Crystal record: Ta7NbPt2 (Amm2)

Ta7NbPt2 was built from Nb4Au (Fmmm; itself a constructed crystal) by replacing Au by Pt, then replacing 87.5% of the Nb by Ta in an ordered pattern.

How was it computed?
The DFT code relaxed the cell in r2SCAN, with the DFT code's soft PAW datasets, plane waves to 500 eV, Gaussian smearing of 0.1 eV. A copy was also relaxed with the hybrid HSE06, PBEsol and the machine-learned potential MACE-MPA-0.

Computing times, on virtual CPUs of a shared AMD EPYC server
Method | k-points | One run
r2SCAN | 9×7×7 | 2.9 min on 1 CPU
PBEsol | 9×7×7 | 2.2 min on 1 CPU
HSE06 | 9×7×7 | 69 s on 16 CPUs
MACE-MPA-0 | n/a | under 1 s on 1 CPU
One run is the wall time to compute the 10-atom cell from scratch, at fixed geometry with those k-points, plus any analysis of its bands, orbitals and charges, which differs between methods.

HSE06 tends to make a metal's bands too wide and its moments too large, so a GGA is often nearer to measurement. The density of states is a broadened average over interpolated bands, and can be 20% or more from the value at the Fermi level itself.

Where are the atoms?
Orthorhombic, Amm2 (No. 38), with a = 3.571 Å, b = 4.379 Å, c = 22.277 Å
Ta 2b (1/2, 0, 0.6969), 2a (0, 0, 0.1954), 2b (1/2, 0, 0.3038), 2b (1/2, 0, 0.9053), 2a (0, 0, 0.4071), 2a (0, 0, 0.5947), 2b (1/2, 0, 0.0934)
Nb 2a (0, 0, 0.8034)
Pt 2a (0, 0, 0.9989), 2b (1/2, 0, 0.5011)

What does the calculation predict?
Property | r2SCAN | HSE06 | PBEsol | MACE-MPA-0
Formation energy (eV/atom) | −0.240 | −0.282 | −0.223 | −0.248
Volume per atom (Å³) | 17.42 | 17.42 | 17.07 | 17.61
Bulk modulus (GPa) | n/a | n/a | 221 | 204
Density of states within 0.4 eV of E_F (states/eV per atom) | 0.96 | 0.78 | 1.00 | n/a
Shear modulus (GPa) | n/a | n/a | 56 | 58
Debye temperature from elasticity (K) | n/a | n/a | 237 | 241

It has no band gap in r2SCAN, and the states at the Fermi level are mainly Ta d. It has none in HSE06 either.

What is known of its stability?
At 0 K, r2SCAN finds no imaginary vibration at the zone centre.